Relaxed structures from a DFT study of thiophene adsorbed on amorphous Si2N2O with 1.7 NH2, 3.4 OH and 3.4 NH per nm²

They can include metastable forms and reference structures, such as a clean host or a free molecule. Learned potentials proposed many of the starting structures, and made any amorphous part.

A slab (C4H28N38O18SSi35), relaxed in r2SCAN+rVV10 with the first 43 atoms held:
124
Lattice="10.922 0 0 0.0679 10.7905 0 0 0 33" pbc="T T F"
H 0.708 9.594 5
H 10.115 7.177 5.79
N 0.896 10.101 5.853
H 7.609 5.787 5.981
H 4.85 7.588 6.139
H 3.106 3.447 6.18
H 0.412 4.178 6.151
H 6.426 8.573 6.28
H 3.903 5.499 6.486
H 7.761 3.693 6.649
O 9.733 1.228 6.785
H 4.053 0.94 6.923
N 7.094 8.241 6.956
Si 10.594 10.637 6.956
N 2.712 3.195 7.079
Si 4.576 6.609 7.206
Si 7.427 6.565 7.23
Si 10.137 7.73 7.165
N 9.49 9.339 7.226
N 7.232 0.273 7.261
Si 1.631 9.395 7.302
H 3.095 9.39 7.338
N 7.762 3.068 7.436
Si 1.142 3.917 7.402
H 6.286 0.528 7.525
Si 8.35 1.5 7.583
N 0.922 7.84 7.628
Si 3.59 1.934 7.909
Si 7.85 9.495 7.861
N 6.018 6.035 8.082
N 8.939 6.819 8.06
N 0.775 10.541 8.269
N 3.588 7.161 8.469
O 0.424 2.97 8.571
N 1.164 5.246 8.554
Si 1.85 6.815 8.665
O 4.874 2.335 8.835
O 2.588 1.441 9.069
Si 8.107 3.356 9.133
N 8.503 1.684 9.304
N 9.365 4.446 9.44
Si 9.002 6.091 9.548
Si 0.161 4.258 9.594
Si 1.458 0.44 9.608
N 7.654 9.659 9.609
Si 6.164 5.468 9.731
N 6.687 3.829 9.953
Si 3.831 7.173 10.186
Si 7.767 0.537 10.256
Si 5.568 2.567 10.289
O 10.337 6.608 10.29
N 2.1 7.255 10.346
O 2.449 10.033 10.264
N 7.525 6.308 10.396
O 4.796 5.891 10.499
N 0.436 1.04 10.891
N 6.269 1.111 10.972
O 4.383 8.377 11.129
Si 1.804 8.781 11.064
N 0.133 9.109 11.074
O 4.597 3.361 11.298
N 0.423 4.019 11.322
Si 7.962 9.205 11.313
N 8.797 10.726 11.536
Si 10.428 7.638 11.553
Si 10.465 10.614 11.682
Si 0.837 2.421 11.87
Si 8.015 6.409 12.04
N 8.829 7.915 11.976
N 2.455 2.232 12.337
Si 5.916 0.171 12.442
N 6.628 9.328 12.398
Si 3.691 3.368 12.609
Si 3.976 8.972 12.648
Si 10.751 5.072 12.719
N 0.368 6.74 12.704
N 2.301 8.686 12.715
N 4.305 10.678 12.742
N 8.989 5.151 12.766
O 3.206 4.817 13.117
O 10.906 2.149 13.266
N 6.883 6.454 13.304
O 10.704 10.474 13.316
Si 3.249 1.12 13.413
O 6.596 0.96 13.721
Si 6.437 8.095 13.685
O 6.811 3.685 13.813
Si 1.373 7.676 13.78
N 4.385 2.406 13.879
N 4.77 8.188 13.921
Si 7.693 5.047 13.986
N 0.636 4.565 14.147
Si 0.339 0.877 14.227
Si 6.04 2.357 14.367
H 4.238 7.458 14.389
N 2.019 0.649 14.507
Si 2.266 5.021 14.47
H 10.779 9.094 14.502
H 0.353 3.693 14.562
N 2.361 6.688 14.768
O 0.498 8.487 14.896
O 7.359 8.512 14.983
H 7.472 9.462 15.083
H 2.278 10.658 15.128
H 3.39 3.411 15.465
N 8.071 5.222 15.628
O 10.526 0.994 15.669
H 9.567 1.061 15.664
O 2.842 4.166 15.728
H 2.336 6.971 15.742
H 8.57 6.058 15.903
N 6.376 2.29 16.04
H 8.4 4.42 16.144
H 6.004 1.523 16.581
H 6.289 3.151 16.562
S 4.443 10.013 17.01
H 5.767 7.973 17.069
C 4.788 8.364 17.298
C 2.817 9.848 17.524
H 2.152 10.698 17.528
C 3.686 7.71 17.777
C 2.554 8.559 17.902
H 3.683 6.656 18.022
H 1.584 8.234 18.25

A slab (C4H28N38O18SSi35), relaxed in r2SCAN+rVV10 with the first 43 atoms held:
124
Lattice="10.922 0 0 0.0679 10.7905 0 0 0 33" pbc="T T F"
H 0.708 9.594 5
H 10.115 7.177 5.79
N 0.896 10.101 5.853
H 7.609 5.787 5.981
H 4.85 7.588 6.139
H 3.106 3.447 6.18
H 0.412 4.178 6.151
H 6.426 8.573 6.28
H 3.903 5.499 6.486
H 7.761 3.693 6.649
O 9.733 1.228 6.785
H 4.053 0.94 6.923
N 7.094 8.241 6.956
Si 10.594 10.637 6.956
N 2.712 3.195 7.079
Si 4.576 6.609 7.206
Si 7.427 6.565 7.23
Si 10.137 7.73 7.165
N 9.49 9.339 7.226
N 7.232 0.273 7.261
Si 1.631 9.395 7.302
H 3.095 9.39 7.338
N 7.762 3.068 7.436
Si 1.142 3.917 7.402
H 6.286 0.528 7.525
Si 8.35 1.5 7.583
N 0.922 7.84 7.628
Si 3.59 1.934 7.909
Si 7.85 9.495 7.861
N 6.018 6.035 8.082
N 8.939 6.819 8.06
N 0.775 10.541 8.269
N 3.588 7.161 8.469
O 0.424 2.97 8.571
N 1.164 5.246 8.554
Si 1.85 6.815 8.665
O 4.874 2.335 8.835
O 2.588 1.441 9.069
Si 8.107 3.356 9.133
N 8.503 1.684 9.304
N 9.365 4.446 9.44
Si 9.002 6.091 9.548
Si 0.161 4.258 9.594
Si 1.457 0.441 9.608
N 7.65 9.659 9.616
Si 6.161 5.466 9.728
N 6.686 3.828 9.955
Si 3.833 7.18 10.189
Si 7.763 0.538 10.257
Si 5.566 2.566 10.29
O 10.335 6.607 10.293
N 2.102 7.258 10.347
O 2.448 10.037 10.273
N 7.522 6.31 10.384
O 4.797 5.895 10.499
N 0.426 1.041 10.88
N 6.265 1.11 10.975
O 4.387 8.376 11.147
Si 1.804 8.782 11.069
N 0.132 9.108 11.074
O 4.592 3.368 11.291
N 0.421 4.021 11.32
Si 7.956 9.214 11.331
N 8.796 10.731 11.539
Si 10.422 7.641 11.554
Si 10.464 10.614 11.679
Si 0.828 2.416 11.861
Si 7.999 6.413 12.025
N 8.822 7.915 11.976
N 2.447 2.227 12.313
N 6.637 9.342 12.441
Si 5.924 0.19 12.469
Si 3.671 3.375 12.591
Si 10.748 5.072 12.704
N 8.984 5.154 12.747
N 0.363 6.742 12.704
N 2.305 8.684 12.722
Si 3.981 8.982 12.665
N 4.309 10.688 12.767
O 3.165 4.82 13.096
O 10.89 2.151 13.254
N 6.867 6.445 13.281
O 10.727 10.472 13.307
Si 3.238 1.136 13.415
O 6.599 1.033 13.708
Si 6.442 8.088 13.709
Si 1.372 7.675 13.781
N 4.357 2.432 13.874
O 6.742 3.759 13.927
Si 7.72 5.056 13.977
N 4.772 8.204 13.951
Si 0.326 0.886 14.228
N 0.601 4.572 14.154
Si 5.997 2.381 14.4
H 4.242 7.448 14.382
N 2.005 0.711 14.522
H 0.328 3.679 14.535
Si 2.243 5.01 14.462
H 10.794 9.108 14.513
N 2.348 6.675 14.777
O 0.489 8.473 14.903
O 7.322 8.475 15.04
H 2.234 0.046 15.255
H 3.327 3.366 15.444
H 7.802 7.73 15.423
H 9.533 0.893 15.645
N 8.322 5.292 15.552
H 9.305 5.522 15.632
O 10.492 0.973 15.657
O 2.821 4.15 15.713
H 2.254 6.928 15.754
N 6.258 2.237 16.079
H 8.055 4.644 16.278
H 6.014 1.351 16.504
H 5.92 9.347 16.605
H 5.918 2.981 16.673
S 3.494 9.34 16.846
C 5.118 9.744 17.212
C 2.885 10.283 18.14
H 1.822 10.351 18.308
C 5.178 10.567 18.304
H 6.042 0.138 18.72
C 3.831 0.093 18.832
H 3.669 0.736 19.686

A slab (C4H28N38O18SSi35), relaxed in r2SCAN+rVV10 with the first 43 atoms held:
124
Lattice="10.922 0 0 0.0679 10.7905 0 0 0 33" pbc="T T F"
H 0.708 9.594 5
H 10.115 7.177 5.79
N 0.896 10.101 5.853
H 7.609 5.787 5.981
H 4.85 7.588 6.139
H 3.106 3.447 6.18
H 0.412 4.178 6.151
H 6.426 8.573 6.28
H 3.903 5.499 6.486
H 7.761 3.693 6.649
O 9.733 1.228 6.785
H 4.053 0.94 6.923
N 7.094 8.241 6.956
Si 10.594 10.637 6.956
N 2.712 3.195 7.079
Si 4.576 6.609 7.206
Si 7.427 6.565 7.23
Si 10.137 7.73 7.165
N 9.49 9.339 7.226
N 7.232 0.273 7.261
Si 1.631 9.395 7.302
H 3.095 9.39 7.338
N 7.762 3.068 7.436
Si 1.142 3.917 7.402
H 6.286 0.528 7.525
Si 8.35 1.5 7.583
N 0.922 7.84 7.628
Si 3.59 1.934 7.909
Si 7.85 9.495 7.861
N 6.018 6.035 8.082
N 8.939 6.819 8.06
N 0.775 10.541 8.269
N 3.588 7.161 8.469
O 0.424 2.97 8.571
N 1.164 5.246 8.554
Si 1.85 6.815 8.665
O 4.874 2.335 8.835
O 2.588 1.441 9.069
Si 8.107 3.356 9.133
N 8.503 1.684 9.304
N 9.365 4.446 9.44
Si 9.002 6.091 9.548
Si 0.161 4.258 9.594
Si 1.458 0.44 9.608
N 7.652 9.655 9.614
Si 6.16 5.465 9.727
N 6.686 3.827 9.954
Si 3.833 7.177 10.19
Si 7.765 0.534 10.252
Si 5.568 2.563 10.289
O 10.335 6.607 10.293
N 2.102 7.256 10.348
O 2.449 10.033 10.27
N 7.521 6.309 10.382
O 4.794 5.889 10.496
N 0.435 1.042 10.888
N 6.263 1.102 10.958
O 4.389 8.372 11.148
Si 1.804 8.78 11.068
N 0.132 9.108 11.075
O 4.607 3.358 11.31
N 0.421 4.019 11.323
Si 7.954 9.212 11.33
N 8.797 10.73 11.535
Si 10.417 7.642 11.553
Si 10.465 10.615 11.68
Si 0.838 2.417 11.869
Si 7.99 6.41 12.025
N 8.818 7.911 11.976
N 2.455 2.234 12.338
N 6.634 9.342 12.435
Si 5.925 0.19 12.454
Si 3.687 3.376 12.611
Si 10.741 5.075 12.704
N 0.358 6.744 12.704
N 2.306 8.683 12.72
Si 3.984 8.985 12.663
N 8.977 5.152 12.751
N 4.311 10.694 12.762
O 3.172 4.824 13.103
O 10.908 2.15 13.266
N 6.85 6.446 13.273
O 10.723 10.473 13.308
Si 3.248 1.135 13.429
O 6.61 1.048 13.672
Si 6.439 8.092 13.716
Si 1.367 7.679 13.776
N 4.367 2.435 13.905
O 6.745 3.779 13.984
Si 7.724 5.081 13.997
N 4.769 8.225 13.961
Si 0.331 0.878 14.233
N 0.594 4.577 14.158
Si 6.023 2.375 14.414
H 4.243 7.475 14.406
N 2.015 0.676 14.526
H 0.338 3.671 14.518
Si 2.237 5.016 14.458
H 10.784 9.108 14.514
N 2.338 6.681 14.781
O 0.492 8.483 14.899
O 7.325 8.449 15.047
H 2.281 10.741 15.207
H 7.908 7.723 15.315
H 3.377 3.397 15.394
N 8.412 5.402 15.515
H 9.422 5.422 15.573
H 9.539 0.941 15.652
O 10.501 0.973 15.662
O 2.816 4.135 15.698
H 2.218 6.927 15.757
N 6.332 2.146 16.067
H 7.993 5.103 16.383
H 6.192 1.237 16.478
H 6.191 2.884 16.74
S 5.118 6.198 16.947
H 6.878 7.765 17.542
H 4.267 4.064 17.735
C 6.447 6.819 17.827
C 5.048 4.786 17.915
C 6.831 5.962 18.823
C 6.025 4.795 18.874
H 7.654 6.162 19.495
H 6.152 4.002 19.599

A slab (C4H28N38O18SSi35), relaxed in r2SCAN+rVV10 with the first 43 atoms held:
124
Lattice="10.922 0 0 0.0679 10.7905 0 0 0 33" pbc="T T F"
H 0.708 9.594 5
H 10.115 7.177 5.79
N 0.896 10.101 5.853
H 7.609 5.787 5.981
H 4.85 7.588 6.139
H 3.106 3.447 6.18
H 0.412 4.178 6.151
H 6.426 8.573 6.28
H 3.903 5.499 6.486
H 7.761 3.693 6.649
O 9.733 1.228 6.785
H 4.053 0.94 6.923
N 7.094 8.241 6.956
Si 10.594 10.637 6.956
N 2.712 3.195 7.079
Si 4.576 6.609 7.206
Si 7.427 6.565 7.23
Si 10.137 7.73 7.165
N 9.49 9.339 7.226
N 7.232 0.273 7.261
Si 1.631 9.395 7.302
H 3.095 9.39 7.338
N 7.762 3.068 7.436
Si 1.142 3.917 7.402
H 6.286 0.528 7.525
Si 8.35 1.5 7.583
N 0.922 7.84 7.628
Si 3.59 1.934 7.909
Si 7.85 9.495 7.861
N 6.018 6.035 8.082
N 8.939 6.819 8.06
N 0.775 10.541 8.269
N 3.588 7.161 8.469
O 0.424 2.97 8.571
N 1.164 5.246 8.554
Si 1.85 6.815 8.665
O 4.874 2.335 8.835
O 2.588 1.441 9.069
Si 8.107 3.356 9.133
N 8.503 1.684 9.304
N 9.365 4.446 9.44
Si 9.002 6.091 9.548
Si 0.161 4.258 9.594
Si 1.457 0.44 9.608
N 7.65 9.659 9.615
Si 6.161 5.465 9.727
N 6.687 3.828 9.955
Si 3.833 7.179 10.189
Si 7.764 0.538 10.257
Si 5.566 2.566 10.29
O 10.335 6.607 10.294
N 2.102 7.258 10.347
O 2.448 10.036 10.273
N 7.522 6.309 10.383
O 4.797 5.894 10.498
N 0.426 1.041 10.881
N 6.265 1.11 10.974
O 4.388 8.374 11.148
Si 1.804 8.781 11.07
N 0.132 9.107 11.074
O 4.595 3.368 11.293
N 0.421 4.021 11.32
Si 7.956 9.214 11.33
N 8.796 10.731 11.538
Si 10.421 7.641 11.554
Si 10.464 10.614 11.679
Si 0.828 2.416 11.863
Si 7.998 6.411 12.023
N 8.82 7.913 11.975
N 2.448 2.228 12.314
N 6.637 9.343 12.438
Si 5.924 0.191 12.468
Si 3.672 3.376 12.593
Si 10.748 5.072 12.706
N 8.982 5.153 12.75
N 0.362 6.742 12.705
N 2.305 8.683 12.723
Si 3.981 8.982 12.666
N 4.309 10.689 12.767
O 3.166 4.821 13.097
O 10.892 2.151 13.255
N 6.859 6.441 13.273
O 10.727 10.471 13.306
Si 3.238 1.136 13.416
O 6.6 1.034 13.706
Si 6.444 8.087 13.703
Si 1.371 7.676 13.782
N 4.358 2.432 13.875
O 6.746 3.758 13.948
Si 7.718 5.061 13.98
N 4.774 8.207 13.954
Si 0.326 0.884 14.228
N 0.601 4.573 14.155
Si 5.997 2.377 14.407
H 4.245 7.448 14.381
N 2.006 0.707 14.52
H 0.33 3.68 14.537
Si 2.243 5.011 14.463
H 10.789 9.106 14.514
N 2.349 6.677 14.777
O 0.487 8.473 14.903
O 7.339 8.467 15.026
H 2.236 0.038 15.25
H 3.326 3.367 15.445
H 7.79 7.71 15.422
H 9.533 0.893 15.645
N 8.322 5.326 15.55
H 9.307 5.55 15.623
O 10.492 0.97 15.657
O 2.821 4.151 15.714
H 2.26 6.932 15.755
N 6.248 2.219 16.086
H 8.054 4.694 16.291
H 5.995 1.332 16.504
H 5.966 9.337 16.536
H 5.918 2.964 16.684
S 3.551 9.383 16.877
C 5.2 9.727 17.191
C 3.024 10.276 18.24
C 5.329 10.492 18.319
H 1.971 10.362 18.458
H 6.22 0.016 18.711
C 4.015 0.023 18.917
H 3.907 0.626 19.809
